Relaxed structures from a DFT study of these cases:
- (cyclopentadienyl)tris(dimethylamido)zirconium adsorbed on amorphous SiO2 with 4.1 OH per nm²
- the reaction O-H* + ZrCp(NMe2)3 → O-Zr(C5H5)(NMe2)2* + HNMe2 (with further changes of bonds; ZrCp(NMe2)3 = (cyclopentadienyl)tris(dimethylamido)zirconium) on amorphous SiO2 with 4.1 OH per nm²
- the reaction O-H* + ZrCp(NMe2)3 → O-Zr(NMe2)3* + CpH (ZrCp(NMe2)3 = (cyclopentadienyl)tris(dimethylamido)zirconium) on amorphous SiO2 with 4.1 OH per nm²

They can include metastable forms and reference structures, such as a clean host or a free molecule. Learned potentials proposed many of the starting structures, and made any amorphous part.

A slab (C11H35N3O60Si29Zr), relaxed in r2SCAN+rVV10 with the first 34 atoms held:
139
Lattice="12.0481 0 0 -0.1842 12.0409 0 0 0 32.5" pbc="T T F"
H 6.495 8.504 6
H 1.397 2.37 6.221
H 5.891 4.253 6.189
H 11.44 11.547 6.236
O 0.269 11.59 6.618
O 0.771 2.226 6.933
O 8.161 3.645 7.092
H 10.634 4.226 7.212
Si 6.606 3.958 7.436
Si 6.571 8.685 7.449
Si 0.771 0.764 7.654
O 7.192 10.182 7.744
H 2.94 4.14 7.884
Si 9.444 3.98 8.027
O 5.941 2.668 8.148
O 7.549 7.546 8.092
O 5.076 8.57 8.086
O 2.237 0.405 8.21
O 6.488 5.182 8.481
O 9.145 0.083 8.704
O 11.695 0.874 8.784
O 9.067 5.368 8.81
O 3.884 10.753 8.875
O 9.703 2.679 8.951
Si 7.654 6.183 8.968
Si 7.948 10.878 9
Si 3.326 0.06 9.346
Si 10.2 1.178 9.301
Si 4.285 9.267 9.312
O 8.806 9.659 9.647
O 2.968 8.441 9.835
O 6.863 11.426 10.101
O 5.329 9.28 10.562
O 2.308 11.819 10.685
Si 3.011 4.303 9.325
O 3.038 5.9 9.441
O 4.473 1.161 9.662
Si 5.361 2.517 9.666
O 4.367 3.737 9.991
O 1.783 3.632 10.147
O 7.327 6.424 10.537
Si 2.858 7.016 10.562
O 6.531 2.645 10.792
O 10.353 1.104 10.905
Si 9.192 9.487 11.221
O 1.409 6.766 11.252
O 10.668 10.036 11.515
O 11.731 3.268 11.579
O 4.134 7.027 11.577
Si 1.297 3.322 11.662
O 9.005 7.971 11.719
Si 7.102 11.5 11.706
O 9.042 3.186 11.792
Si 10.447 2.357 11.939
Si 4.967 8.396 11.908
O 7.956 0.876 12.006
Si 7.601 2.447 11.997
Si 7.666 7.084 11.967
Si 2.012 0.292 12.132
O 8.165 10.365 12.108
O 1.981 1.929 12.177
O 0.33 11.822 12.383
O 6.409 7.986 12.498
O 1.702 4.574 12.651
Si 1.178 6.124 12.727
O 5.864 11.345 12.739
O 3.977 9.261 12.842
Si 11.411 10.618 12.827
O 7.96 6.042 13.162
O 11.722 6.154 13.337
O 2.765 11.629 13.261
O 10.703 1.83 13.436
O 0.229 9.353 13.354
O 7.075 2.766 13.495
O 1.964 7.199 13.677
Si 3.372 10.279 13.942
O 10.378 11.256 13.917
Si 1.167 8.473 14.338
Si 5.937 11.301 14.391
Si 10.249 0.721 14.532
H 1.171 1.662 14.487
H 8.01 10.487 14.617
O 8.653 0.915 14.727
Si 8.296 6.412 14.721
O 9.742 7.16 14.747
Si 7.329 1.862 14.848
Si 11.239 6.58 14.855
O 2.29 9.496 14.872
O 7.109 10.292 14.899
O 4.56 10.678 14.942
O 6.148 0.761 14.964
H 2.792 2.069 15.072
H 1.434 3.216 15.242
H 7.035 8.237 15.157
C 1.72 2.16 15.296
O 7.156 7.31 15.409
O 0.171 7.775 15.413
O 8.47 5.041 15.589
O 11.249 5.307 15.847
H 9.389 4.896 15.881
H 1.013 11.641 15.853
O 10.923 0.925 15.955
H 7.614 3.69 16.038
H 2.135 6.196 16.002
H 11.848 1.248 16.218
O 7.264 2.781 16.155
H 2.913 4.629 16.183
H 2.809 0.029 16.444
H 0.005 5.085 16.445
C 1.735 0.17 16.622
N 1.354 1.577 16.582
C 2.433 5.442 16.737
H 11.067 3.157 17.421
H 3.193 5.899 17.383
N 1.285 4.955 17.504
H 1.295 11.772 17.589
H 4.622 3.138 17.701
H 0.511 6.898 17.86
Zr 1.475 2.949 18.202
H 10.091 2.029 18.337
H 3.756 0.718 18.424
C 10.73 2.913 18.439
C 0.799 5.996 18.412
C 3.977 2.926 18.543
H 10.118 3.76 18.78
C 3.523 1.643 18.927
H -0.073 5.637 18.962
H 1.569 6.288 19.139
N 11.86 2.68 19.333
H 3.63 4.932 19.446
C 3.46 3.866 19.464
C 2.711 1.79 20.072
C 2.671 3.168 20.405
H 2.205 0.994 20.598
H 10.805 1.428 20.659
C 11.422 2.337 20.662
H 10.813 3.14 21.1
H 2.128 3.611 21.227
H 0.227 2.166 21.317

A slab (C11H35N3O60Si29Zr), relaxed in r2SCAN+rVV10 with the first 34 atoms held:
139
Lattice="12.0481 0 0 -0.1842 12.0409 0 0 0 32.5" pbc="T T F"
H 6.495 8.504 6
H 1.397 2.37 6.221
H 5.891 4.253 6.189
H 11.44 11.547 6.236
O 0.269 11.59 6.618
O 0.771 2.226 6.933
O 8.161 3.645 7.092
H 10.634 4.226 7.212
Si 6.606 3.958 7.436
Si 6.571 8.685 7.449
Si 0.771 0.764 7.654
O 7.192 10.182 7.744
H 2.94 4.14 7.884
Si 9.444 3.98 8.027
O 5.941 2.668 8.148
O 7.549 7.546 8.092
O 5.076 8.57 8.086
O 2.237 0.405 8.21
O 6.488 5.182 8.481
O 9.145 0.083 8.704
O 11.695 0.874 8.784
O 9.067 5.368 8.81
O 3.884 10.753 8.875
O 9.703 2.679 8.951
Si 7.654 6.183 8.968
Si 7.948 10.878 9
Si 3.326 0.06 9.346
Si 10.2 1.178 9.301
Si 4.285 9.267 9.312
O 8.806 9.659 9.647
O 2.968 8.441 9.835
O 6.863 11.426 10.101
O 5.329 9.28 10.562
O 2.308 11.819 10.685
Si 3.018 4.302 9.332
O 3.027 5.896 9.468
O 4.472 1.163 9.662
Si 5.367 2.513 9.67
O 4.384 3.743 9.993
O 1.804 3.61 10.156
O 7.308 6.415 10.534
Si 2.851 7.024 10.582
O 6.532 2.615 10.811
O 10.357 1.093 10.9
Si 9.196 9.453 11.209
O 1.418 6.787 11.295
O 11.719 3.282 11.54
O 10.69 9.967 11.461
O 4.136 7.042 11.587
Si 1.283 3.33 11.666
O 8.994 7.942 11.701
Si 7.12 11.487 11.704
O 9.05 3.172 11.794
Si 10.46 2.354 11.922
Si 4.971 8.407 11.915
O 7.996 0.852 12.014
Si 7.619 2.419 12.003
Si 7.655 7.062 11.969
Si 1.996 0.296 12.128
O 8.179 10.344 12.105
O 1.937 1.928 12.207
O 0.32 11.794 12.338
O 6.411 7.988 12.502
O 1.664 4.577 12.657
O 5.887 11.357 12.749
Si 1.16 6.137 12.77
Si 11.454 10.543 12.758
O 3.996 9.282 12.863
O 7.931 6.015 13.159
H 4.12 4.808 13.293
O 11.707 6.221 13.347
O 0.318 9.323 13.278
O 2.752 11.65 13.265
O 10.763 1.795 13.402
O 7.129 2.712 13.517
O 1.989 7.171 13.737
O 10.381 11.159 13.835
Si 3.367 10.307 13.947
H 3.146 2.781 14.262
H 5.572 4.807 14.299
C 4.517 5.109 14.269
H 4.456 6.195 14.328
Si 10.342 0.632 14.435
Si 1.181 8.459 14.355
H 7.956 10.259 14.414
Si 5.967 11.282 14.398
Si 8.32 6.403 14.713
O 9.691 7.281 14.658
O 8.798 0.916 14.792
Si 7.451 1.839 14.876
Si 11.176 6.629 14.881
O 2.289 9.522 14.878
O 7.103 10.21 14.863
O 4.555 10.735 14.944
O 6.295 0.713 15.025
H 4.732 2.619 15.041
C 3.729 3.038 15.155
H 7.01 8.172 15.177
N 3.766 4.48 15.342
O 7.126 7.241 15.418
O 0.122 7.857 15.408
O 8.605 5.059 15.575
O 11.294 0.764 15.745
H 9.606 5.031 15.81
H 0.982 2.99 15.854
O 11.128 5.409 15.869
H 4.269 8.219 15.905
H 3.257 2.534 16.005
H 7.816 3.698 16.001
O 7.407 2.806 16.147
H 11.308 11.986 16.204
H 4.932 6.688 16.427
H 0.447 5.039 16.712
C 4.323 7.547 16.767
C 0.703 3.091 16.901
H 11.677 2.926 16.976
Zr 3.231 5.119 17.193
N 3.015 7.126 17.235
N 1.035 4.454 17.372
H 2.195 9.051 17.421
H 1.225 2.338 17.494
H 5.194 2.596 17.601
H 4.911 8.033 17.558
H 6.314 4.988 17.864
C 2.322 8.131 18.003
C 4.819 3.386 18.233
H 1.327 7.779 18.279
C 5.415 4.66 18.367
H 11.367 4.636 18.584
C 0.406 4.685 18.687
H 2.875 8.392 18.919
C 3.655 3.368 19.029
H 2.981 2.531 19.15
H 0.675 5.671 19.068
C 4.641 5.415 19.29
H 0.736 3.929 19.4
H 4.843 6.427 19.608
C 3.555 4.62 19.696
H 2.783 4.912 20.393

A slab (C11H35N3O60Si29Zr), relaxed in r2SCAN+rVV10 with the first 34 atoms held:
139
Lattice="12.0481 0 0 -0.1842 12.0409 0 0 0 32.5" pbc="T T F"
H 6.495 8.504 6
H 1.397 2.37 6.221
H 5.891 4.253 6.189
H 11.44 11.547 6.236
O 0.269 11.59 6.618
O 0.771 2.226 6.933
O 8.161 3.645 7.092
H 10.634 4.226 7.212
Si 6.606 3.958 7.436
Si 6.571 8.685 7.449
Si 0.771 0.764 7.654
O 7.192 10.182 7.744
H 2.94 4.14 7.884
Si 9.444 3.98 8.027
O 5.941 2.668 8.148
O 7.549 7.546 8.092
O 5.076 8.57 8.086
O 2.237 0.405 8.21
O 6.488 5.182 8.481
O 9.145 0.083 8.704
O 11.695 0.874 8.784
O 9.067 5.368 8.81
O 3.884 10.753 8.875
O 9.703 2.679 8.951
Si 7.654 6.183 8.968
Si 7.948 10.878 9
Si 3.326 0.06 9.346
Si 10.2 1.178 9.301
Si 4.285 9.267 9.312
O 8.806 9.659 9.647
O 2.968 8.441 9.835
O 6.863 11.426 10.101
O 5.329 9.28 10.562
O 2.308 11.819 10.685
Si 3.006 4.296 9.328
O 2.997 5.89 9.474
O 4.472 1.164 9.662
Si 5.364 2.518 9.675
O 4.373 3.745 9.989
O 1.787 3.59 10.135
O 7.315 6.414 10.536
Si 2.839 7.026 10.579
O 6.511 2.639 10.836
O 10.349 1.087 10.9
Si 9.194 9.469 11.215
O 1.389 6.811 11.28
O 11.704 3.279 11.543
O 10.688 9.969 11.492
Si 1.269 3.313 11.645
O 4.12 7.035 11.588
O 8.993 7.956 11.708
Si 7.112 11.494 11.707
O 9.041 3.183 11.77
Si 10.44 2.351 11.917
Si 4.956 8.405 11.912
O 7.969 0.869 12.013
Si 7.612 2.438 12.019
Si 7.649 7.082 11.964
Si 1.996 0.283 12.131
O 8.186 10.367 12.104
O 1.911 1.914 12.191
O 0.325 11.774 12.338
O 6.4 7.996 12.489
O 1.654 4.581 12.617
Si 1.149 6.132 12.738
O 5.877 11.35 12.746
Si 11.456 10.541 12.789
O 3.974 9.275 12.85
O 7.934 6.059 13.175
O 0.291 9.294 13.311
O 2.74 11.628 13.27
O 10.715 1.798 13.403
H 4.675 2.625 13.413
O 11.695 6.163 13.358
O 7.192 2.744 13.555
O 1.97 7.149 13.723
H 3.08 3.169 13.935
O 10.433 11.173 13.892
Si 3.366 10.29 13.955
H 5.795 4.828 14.102
H 4.109 5.333 14.233
C 4.019 2.734 14.291
Si 1.19 8.446 14.364
Si 5.956 11.302 14.399
Si 10.326 0.638 14.463
H 3.814 1.736 14.681
Si 8.228 6.499 14.729
O 9.69 7.229 14.736
H 8.019 10.486 14.68
O 8.755 0.822 14.764
C 4.943 4.879 14.793
Si 7.456 1.824 14.894
Si 11.177 6.634 14.852
O 2.301 9.487 14.889
O 7.106 10.257 14.891
O 4.561 10.716 14.937
O 6.262 0.741 15.001
H 7.035 8.393 15.124
H 2.181 5.037 15.222
N 4.616 3.567 15.313
O 7.098 7.45 15.353
O 0.148 7.785 15.417
H 5.214 5.574 15.595
O 8.324 5.165 15.653
O 11.232 0.778 15.798
H 1.128 2.64 15.821
O 11.065 5.369 15.864
H 9.233 4.984 15.951
H 7.612 3.661 16.106
H 11.877 4.907 16.142
O 7.633 2.692 16.222
C 1.975 4.666 16.214
H 11.002 1.476 16.416
C 1.42 3.4 16.534
H 1.885 0.702 16.909
H 2.938 11.484 16.896
Zr 3.918 3.366 17.249
C 2.761 0.327 17.437
C 2.293 5.326 17.424
H 6.336 5.552 17.425
N 3.797 1.329 17.53
H 2.739 6.307 17.515
H 5.179 11.955 17.497
C 1.404 3.284 17.948
C 5.01 0.76 18.101
H 5.819 1.496 18.128
C 6.271 5.186 18.45
H 2.252 12.018 18.431
H 1.064 2.427 18.509
C 1.934 4.472 18.494
N 5.286 4.138 18.574
H 7.273 4.829 18.732
H 4.847 0.39 19.125
H 6.037 6.046 19.098
H 2.057 4.688 19.544
C 5.151 3.682 19.941
H 4.377 2.909 20.023
H 6.086 3.24 20.315
H 4.876 4.501 20.624

A slab (C11H35N3O60Si29Zr), relaxed in r2SCAN+rVV10 with the first 34 atoms held:
139
Lattice="12.0481 0 0 -0.1842 12.0409 0 0 0 32.5" pbc="T T F"
H 6.495 8.504 6
H 1.397 2.37 6.221
H 5.891 4.253 6.189
H 11.44 11.547 6.236
O 0.269 11.59 6.618
O 0.771 2.226 6.933
O 8.161 3.645 7.092
H 10.634 4.226 7.212
Si 6.606 3.958 7.436
Si 6.571 8.685 7.449
Si 0.771 0.764 7.654
O 7.192 10.182 7.744
H 2.94 4.14 7.884
Si 9.444 3.98 8.027
O 5.941 2.668 8.148
O 7.549 7.546 8.092
O 5.076 8.57 8.086
O 2.237 0.405 8.21
O 6.488 5.182 8.481
O 9.145 0.083 8.704
O 11.695 0.874 8.784
O 9.067 5.368 8.81
O 3.884 10.753 8.875
O 9.703 2.679 8.951
Si 7.654 6.183 8.968
Si 7.948 10.878 9
Si 3.326 0.06 9.346
Si 10.2 1.178 9.301
Si 4.285 9.267 9.312
O 8.806 9.659 9.647
O 2.968 8.441 9.835
O 6.863 11.426 10.101
O 5.329 9.28 10.562
O 2.308 11.819 10.685
Si 2.97 4.291 9.343
O 2.912 5.883 9.498
O 4.46 1.17 9.649
Si 5.341 2.523 9.661
O 4.357 3.755 9.977
O 1.778 3.575 10.187
O 7.258 6.423 10.508
Si 2.871 7.032 10.603
O 6.486 2.606 10.816
O 10.338 1.104 10.912
Si 9.208 9.434 11.232
O 1.487 6.904 11.417
O 11.631 3.341 11.538
O 4.206 6.988 11.536
Si 1.203 3.328 11.685
O 8.965 7.907 11.695
O 10.693 9.871 11.675
Si 7.102 11.466 11.706
O 8.96 3.177 11.799
Si 10.385 2.387 11.909
Si 7.603 7.06 11.933
Si 4.98 8.386 11.881
Si 7.535 2.415 12.034
O 7.928 0.848 12.078
O 8.189 10.347 12.096
Si 1.979 0.241 12.153
O 1.73 1.867 12.216
O 6.424 8.039 12.489
O 0.446 11.491 12.569
O 1.578 4.595 12.674
O 3.957 9.252 12.731
O 5.855 11.262 12.709
Si 1.107 6.181 12.815
O 7.725 5.94 13.088
O 11.542 6.199 13.066
Si 11.351 10.452 13.053
O 2.937 11.766 13.181
O 10.67 1.912 13.43
O 7.007 2.739 13.531
Si 3.32 10.294 13.78
O 10.245 11.332 13.896
O 1.726 7.108 13.997
O 11.768 9.198 13.998
H 10.946 4.057 14.427
O 2.063 9.585 14.387
H 7.946 10.323 14.444
Si 5.887 11.188 14.356
Si 10.218 0.779 14.507
Si 10.87 6.306 14.543
O 9.437 7.034 14.619
Si 7.95 6.368 14.652
Si 0.962 8.394 14.806
O 6.171 0.634 14.94
O 8.693 1.106 14.899
Si 7.232 1.844 14.895
O 7.081 10.191 14.853
O 4.498 10.559 14.87
O 10.633 4.743 15.028
H 6.839 8.294 15.057
O 6.853 7.35 15.282
O 11.844 7.171 15.515
H 8.892 4.674 15.599
O 7.999 5.068 15.628
O 11.173 0.862 15.82
H 9.609 9.235 15.933
H 7.169 3.682 16.112
O 7.005 2.725 16.209
H 3.419 8.406 16.274
H 0.793 10.749 16.335
H 10.98 1.547 16.464
N 1.327 8.706 16.598
H 2.513 10.483 16.641
H 2.513 6.936 16.663
H 0.031 4.078 16.843
C 2.608 7.999 16.888
C 1.507 10.15 16.899
C 9.699 9.065 16.994
H 1.058 5.425 17.328
H 8.472 7.24 17.318
H 9.766 3.987 17.584
C 0.211 4.803 17.647
H 11.021 10.729 17.639
C 9.123 8.001 17.718
Zr 11.625 7.575 17.79
N 11.079 5.604 17.916
H 2.872 8.107 17.938
C 10.472 9.836 17.894
H 1.344 10.344 17.959
C 9.976 4.773 18.326
H 0.546 4.259 18.541
H 9.067 5.356 18.458
C 9.541 8.111 19.068
C 10.37 9.251 19.178
H 10.195 4.258 19.275
H 1.709 9.32 19.417
N 0.779 7.421 19.503
H 9.283 7.438 19.872
C 1.537 8.496 20.106
H 10.852 9.6 20.079
H -0.045 5.591 20.161
H 2.524 8.148 20.449
C 0.564 6.413 20.528
H 1.521 6.004 20.889
H 1.027 8.909 20.993
H 0.054 6.841 21.408

A slab (C11H35N3O60Si29Zr), relaxed in r2SCAN+rVV10 with the first 34 atoms held:
139
Lattice="12.0481 0 0 -0.1842 12.0409 0 0 0 32.5" pbc="T T F"
H 6.495 8.504 6
H 1.397 2.37 6.221
H 5.891 4.253 6.189
H 11.44 11.547 6.236
O 0.269 11.59 6.618
O 0.771 2.226 6.933
O 8.161 3.645 7.092
H 10.634 4.226 7.212
Si 6.606 3.958 7.436
Si 6.571 8.685 7.449
Si 0.771 0.764 7.654
O 7.192 10.182 7.744
H 2.94 4.14 7.884
Si 9.444 3.98 8.027
O 5.941 2.668 8.148
O 7.549 7.546 8.092
O 5.076 8.57 8.086
O 2.237 0.405 8.21
O 6.488 5.182 8.481
O 9.145 0.083 8.704
O 11.695 0.874 8.784
O 9.067 5.368 8.81
O 3.884 10.753 8.875
O 9.703 2.679 8.951
Si 7.654 6.183 8.968
Si 7.948 10.878 9
Si 3.326 0.06 9.346
Si 10.2 1.178 9.301
Si 4.285 9.267 9.312
O 8.806 9.659 9.647
O 2.968 8.441 9.835
O 6.863 11.426 10.101
O 5.329 9.28 10.562
O 2.308 11.819 10.685
Si 3.013 4.294 9.329
O 3.007 5.89 9.459
O 4.471 1.165 9.661
Si 5.366 2.516 9.673
O 4.382 3.748 9.988
O 1.802 3.59 10.147
O 7.313 6.42 10.533
Si 2.848 7.02 10.571
O 6.52 2.625 10.825
O 10.349 1.094 10.902
Si 9.197 9.47 11.214
O 1.403 6.794 11.276
O 11.72 3.28 11.541
O 10.685 9.985 11.499
O 4.132 7.026 11.576
Si 1.288 3.309 11.659
O 8.995 7.957 11.711
Si 7.11 11.49 11.704
O 9.039 3.18 11.782
Si 10.448 2.362 11.914
Si 4.955 8.4 11.909
O 7.968 0.861 12.032
Si 7.608 2.432 12.021
Si 7.647 7.085 11.961
Si 2.009 0.281 12.14
O 8.184 10.362 12.103
O 1.935 1.913 12.206
O 0.336 11.773 12.368
O 6.401 7.999 12.491
O 1.679 4.573 12.633
Si 1.171 6.123 12.738
O 5.871 11.325 12.731
O 3.955 9.259 12.837
Si 11.436 10.56 12.808
O 7.929 6.049 13.162
O 11.709 6.148 13.344
O 2.764 11.628 13.272
O 10.73 1.821 13.401
O 0.241 9.301 13.354
O 7.149 2.739 13.544
O 1.966 7.165 13.714
O 10.387 11.203 13.889
H 4.374 2.551 13.985
Si 3.369 10.277 13.951
H 5.349 4.79 14.094
H 3.715 5.368 14.425
Si 1.179 8.447 14.368
Si 5.965 11.266 14.382
Si 10.33 0.685 14.47
H 2.768 3.057 14.534
H 8.027 10.407 14.515
Si 8.237 6.469 14.714
O 9.698 7.203 14.727
O 8.769 0.897 14.81
Si 11.187 6.613 14.832
Si 7.418 1.825 14.89
C 3.771 2.77 14.881
C 4.631 4.995 14.906
O 2.286 9.496 14.884
O 7.14 10.239 14.855
O 4.582 10.663 14.927
O 6.258 0.707 14.978
H 7.045 8.356 15.142
H 3.675 1.833 15.44
O 7.117 7.414 15.363
O 0.153 7.754 15.423
H 5.033 5.8 15.52
O 8.347 5.119 15.616
O 11.292 0.95 15.744
N 4.372 3.813 15.694
O 11.061 5.335 15.831
H 9.258 4.943 15.913
H 7.571 3.689 16.048
H 11.818 4.798 16.087
O 7.415 2.735 16.205
H 1.887 4.363 16.325
H 11.249 0.365 16.502
H 0.592 3.295 16.951
C 1.444 3.943 17.235
H 6.552 5.793 17.249
H 4.123 11.508 17.201
H 3.006 0.636 17.493
Zr 4.494 3.297 17.694
H 6.577 0.003 17.848
H 1.038 4.776 17.838
C 3.942 0.239 17.891
N 2.434 3.188 17.957
N 4.921 1.297 18.068
C 6.052 5.33 18.085
H 4.126 6.444 18.177
C 6.163 0.74 18.556
C 4.779 5.685 18.586
H 6.917 1.515 18.693
H 7.511 3.79 18.752
H 3.532 11.777 18.846
C 6.561 4.285 18.888
H 1.063 1.941 18.974
C 1.885 2.646 19.18
H 6.026 0.216 19.515
H 2.651 2.099 19.736
C 4.497 4.855 19.695
H 1.478 3.429 19.841
C 5.6 3.987 19.882
H 3.595 4.872 20.288
H 5.687 3.223 20.641

A slab (C11H35N3O60Si29Zr), relaxed in r2SCAN+rVV10 with the first 34 atoms held:
139
Lattice="12.0481 0 0 -0.1842 12.0409 0 0 0 32.5" pbc="T T F"
H 6.495 8.504 6
H 1.397 2.37 6.221
H 5.891 4.253 6.189
H 11.44 11.547 6.236
O 0.269 11.59 6.618
O 0.771 2.226 6.933
O 8.161 3.645 7.092
H 10.634 4.226 7.212
Si 6.606 3.958 7.436
Si 6.571 8.685 7.449
Si 0.771 0.764 7.654
O 7.192 10.182 7.744
H 2.94 4.14 7.884
Si 9.444 3.98 8.027
O 5.941 2.668 8.148
O 7.549 7.546 8.092
O 5.076 8.57 8.086
O 2.237 0.405 8.21
O 6.488 5.182 8.481
O 9.145 0.083 8.704
O 11.695 0.874 8.784
O 9.067 5.368 8.81
O 3.884 10.753 8.875
O 9.703 2.679 8.951
Si 7.654 6.183 8.968
Si 7.948 10.878 9
Si 3.326 0.06 9.346
Si 10.2 1.178 9.301
Si 4.285 9.267 9.312
O 8.806 9.659 9.647
O 2.968 8.441 9.835
O 6.863 11.426 10.101
O 5.329 9.28 10.562
O 2.308 11.819 10.685
Si 3.01 4.301 9.328
O 3.023 5.897 9.454
O 4.473 1.162 9.662
Si 5.364 2.517 9.668
O 4.371 3.74 9.99
O 1.787 3.622 10.151
O 7.324 6.423 10.536
Si 2.856 7.02 10.571
O 6.531 2.642 10.8
O 10.357 1.1 10.904
Si 9.199 9.48 11.215
O 1.415 6.783 11.28
O 10.684 10.015 11.489
O 11.732 3.266 11.585
O 4.138 7.029 11.579
Si 1.299 3.321 11.668
O 9.007 7.965 11.714
Si 7.11 11.495 11.706
O 9.048 3.18 11.797
Si 10.452 2.349 11.942
Si 4.968 8.4 11.91
O 7.965 0.871 12.006
Si 7.607 2.44 12.002
Si 7.664 7.084 11.965
Si 2.016 0.292 12.134
O 8.177 10.362 12.104
O 1.979 1.927 12.188
O 0.337 11.812 12.384
O 6.412 7.994 12.495
O 1.699 4.575 12.655
Si 1.181 6.126 12.75
O 5.875 11.341 12.743
O 3.977 9.261 12.847
Si 11.425 10.593 12.803
O 7.948 6.043 13.163
O 0.255 9.334 13.322
O 2.777 11.635 13.259
O 10.715 1.81 13.435
O 11.721 6.163 13.35
O 7.098 2.751 13.507
O 1.971 7.182 13.72
Si 3.377 10.285 13.945
O 10.369 11.215 13.878
Si 1.174 8.477 14.344
Si 5.95 11.294 14.396
Si 10.277 0.676 14.514
H 1.089 2.144 14.487
H 8.016 10.455 14.599
O 8.687 0.889 14.739
Si 8.283 6.435 14.717
O 9.723 7.2 14.721
Si 7.367 1.845 14.856
Si 11.218 6.617 14.854
O 2.287 9.513 14.875
O 7.116 10.274 14.896
O 4.567 10.682 14.943
O 6.182 0.749 14.979
H 2.64 2.712 15.122
H 7.028 8.264 15.155
C 1.57 2.618 15.352
H 1.136 3.62 15.426
O 7.14 7.333 15.399
O 0.152 7.81 15.415
O 8.468 5.074 15.598
H 1.334 12.026 15.575
O 11.012 0.806 15.914
H 9.394 4.949 15.886
O 11.21 5.358 15.86
H 7.652 3.688 16.028
H 11.863 1.281 16.182
O 7.339 2.769 16.161
H 3.014 0.573 16.318
C 1.924 0.518 16.445
H 1.998 6.444 16.46
N 1.318 1.839 16.564
H 2.754 4.862 16.612
H 11.945 5.202 16.578
H 10.841 3.228 17.151
C 2.212 5.634 17.165
H 1.515 11.952 17.324
N 0.981 5.1 17.751
H 9.748 2.071 17.883
H 2.887 6.035 17.932
C 10.362 2.95 18.101
H 0.121 7.008 18.082
Zr 1.124 3.042 18.305
H 4.298 3.338 18.338
H 9.702 3.784 18.379
C 0.36 6.088 18.632
H 3.411 0.849 18.729
H 11.482 5.688 19.049
N 11.354 2.688 19.138
C 3.54 3.044 19.051
C 3.071 1.726 19.257
H 1.024 6.363 19.462
C 2.85 3.898 19.942
H 2.986 4.965 20.032
H 10.138 1.336 20.198
C 2.078 1.766 20.26
C 10.729 2.248 20.36
H 1.516 0.922 20.631
C 1.942 3.112 20.685
H 10.041 3.011 20.752
H 11.474 2.039 21.126
H 1.257 3.478 21.435

A slab (C9H28N2O60Si29Zr), relaxed in r2SCAN+rVV10 with the first 34 atoms held:
129
Lattice="12.0481 0 0 -0.1842 12.0409 0 0 0 32.5" pbc="T T F"
H 6.495 8.504 6
H 1.397 2.37 6.221
H 5.891 4.253 6.189
H 11.44 11.547 6.236
O 0.269 11.591 6.618
O 0.771 2.226 6.933
O 8.161 3.645 7.092
H 10.633 4.226 7.212
Si 6.606 3.958 7.436
Si 6.571 8.685 7.449
Si 0.771 0.764 7.654
O 7.192 10.182 7.744
H 2.94 4.14 7.884
Si 9.444 3.98 8.027
O 5.941 2.668 8.148
O 7.549 7.546 8.092
O 5.076 8.57 8.086
O 2.237 0.405 8.21
O 6.488 5.182 8.481
O 9.145 0.083 8.704
O 11.695 0.874 8.784
O 9.067 5.368 8.81
O 3.884 10.753 8.875
O 9.703 2.679 8.951
Si 7.654 6.183 8.968
Si 7.948 10.878 9.001
Si 3.326 0.06 9.347
Si 10.2 1.178 9.301
Si 4.285 9.267 9.312
O 8.806 9.659 9.647
O 2.968 8.441 9.835
O 6.863 11.426 10.101
O 5.329 9.28 10.562
O 2.308 11.819 10.685
Si 3.02 4.299 9.326
O 3.021 5.893 9.464
O 4.469 1.164 9.661
Si 5.364 2.514 9.667
O 4.385 3.746 9.989
O 1.808 3.585 10.133
O 7.311 6.417 10.534
Si 2.848 7.022 10.576
O 6.524 2.614 10.809
O 10.35 1.099 10.899
Si 9.186 9.466 11.219
O 1.404 6.785 11.271
O 11.721 3.294 11.516
O 10.668 9.99 11.523
Si 1.287 3.319 11.643
O 4.128 7.038 11.585
O 8.991 7.953 11.705
Si 7.107 11.496 11.706
O 9.033 3.192 11.757
Si 10.447 2.383 11.891
Si 4.964 8.403 11.915
O 7.976 0.863 12.035
Si 7.61 2.435 12.002
Si 7.654 7.068 11.969
Si 1.992 0.277 12.132
O 8.164 10.355 12.109
O 1.925 1.914 12.202
O 0.321 11.774 12.364
O 6.406 7.989 12.499
O 1.698 4.57 12.621
Si 1.166 6.122 12.743
O 5.863 11.355 12.735
Si 11.422 10.564 12.829
O 3.988 9.274 12.863
O 7.943 6.028 13.159
O 11.721 6.147 13.345
O 2.736 11.627 13.279
O 10.727 1.848 13.377
O 0.227 9.318 13.394
O 7.129 2.756 13.514
O 1.978 7.172 13.703
O 10.385 11.241 13.905
Si 3.353 10.278 13.961
H 2.343 2.737 14.449
Si 1.158 8.42 14.385
Si 5.944 11.296 14.384
Si 10.329 0.726 14.465
H 7.973 10.351 14.473
Si 8.313 6.405 14.718
O 9.736 7.199 14.705
O 8.778 0.976 14.831
Si 7.409 1.874 14.873
Si 11.205 6.503 14.894
O 2.278 9.484 14.893
O 7.099 10.257 14.871
O 4.543 10.734 14.946
O 6.257 0.741 14.981
H 7.004 8.193 15.149
H 0.783 3.116 15.183
C 1.872 3.091 15.368
O 7.149 7.276 15.416
O 0.168 7.71 15.448
H 2.172 4.131 15.543
O 8.534 5.042 15.578
O 11.259 0.971 15.753
H 4.121 1.7 15.78
H 9.53 4.952 15.755
O 11.114 5.221 15.806
H 7.695 3.725 16.017
O 7.336 2.814 16.166
N 2.22 2.238 16.503
C 3.653 2.131 16.671
H 4.103 3.118 16.831
H 11.502 4.149 16.885
Zr 0.451 1.577 17.153
H 0.001 10.511 17.423
H 3.898 1.498 17.522
H 9.613 2.817 17.558
N 11.586 3.56 17.778
H 2.485 11.452 17.778
C 0.286 11.307 18.096
C 10.19 3.433 18.25
H 9.719 4.419 18.295
H 1.346 4.507 18.293
C 1.597 11.811 18.279
C 0.331 4.417 18.678
H 11.933 5.414 18.729
C 11.642 0.02 18.908
H 10.386 11.935 18.968
C 1.717 0.828 19.219
H 10.166 2.98 19.242
C 0.366 0.988 19.601
H 2.549 1.426 19.56
H 0.366 3.988 19.681
H -0.013 1.707 20.312
